Relaxed crystal structures

GdTiTaO6 (P312), relaxed in r2SCAN:
{"group": "P312", "cell": {"a": 5.181, "c": 4.92}, "sites": [["Gd", "1a", 0, 0, 0], ["Ti", "1d", "1/3", "2/3", 0.5], ["Ta", "1f", "2/3", "1/3", 0.5], ["O", "6l", 0.003, 0.3655, 0.2815]]}

GdTiSbO6 (P312), relaxed in r2SCAN:
{"group": "P312", "cell": {"a": 5.187, "c": 4.938}, "sites": [["Gd", "1a", 0, 0, 0], ["Ti", "1d", "1/3", "2/3", 0.5], ["Sb", "1f", "2/3", "1/3", 0.5], ["O", "6l", 0.0019, 0.366, 0.2811]]}

Gd2Ti2O5S2 (I4/mmm), relaxed in r2SCAN:
{"group": "I4/mmm", "cell": {"a": 3.795, "c": 23.057}, "sites": [["Gd", "4e", 0, 0, 0.3339], ["Ti", "4e", 0, 0, 0.0779], ["O", "2a", 0, 0, 0], ["O", "8g", 0, 0.5, 0.098], ["S", "4e", 0, 0, 0.2041]]}

Gd2ZnTiO6 (P21/c), relaxed in r2SCAN:
{"group": "P2_1/c", "cell": {"a": 5.356, "b": 5.66, "c": 9.328, "beta": 124.57}, "sites": [["Gd", "4e", 0.2311, 0.0666, 0.7484], ["Zn", "2a", 0, 0, 0], ["Ti", "2d", 0.5, 0, 0.5], ["O", "4e", 0.1508, 0.1862, 0.4472], ["O", "4e", 0.2581, 0.7074, 0.4414], ["O", "4e", 0.3662, 0.0382, 0.2576]]}

NaGdTi2O6 (Pmn21), relaxed in r2SCAN:
{"group": "Pmn2_1", "cell": {"a": 7.603, "b": 5.49, "c": 5.33}, "sites": [["Na", "2a", 0, 0.2197, 0], ["Gd", "2a", 0, 0.6868, 0.4839], ["Ti", "4b", 0.2474, 0.2361, 0.4848], ["O", "2a", 0, 0.2696, 0.5727], ["O", "2a", 0, 0.7718, 0.9108], ["O", "4b", 0.2035, 0.9493, 0.3027], ["O", "4b", 0.2126, 0.4613, 0.2186]]}

Na2Gd2Ti3O10 (I4/mmm), relaxed in r2SCAN:
{"group": "I4/mmm", "cell": {"a": 3.796, "c": 28.355}, "sites": [["Na", "4e", 0, 0, 0.2878], ["Gd", "4e", 0, 0, 0.4245], ["Ti", "2a", 0, 0, 0], ["Ti", "4e", 0, 0, 0.146], ["O", "4c", 0, 0.5, 0], ["O", "4e", 0, 0, 0.0675], ["O", "4e", 0, 0, 0.2077], ["O", "8g", 0, 0.5, 0.1306]]}
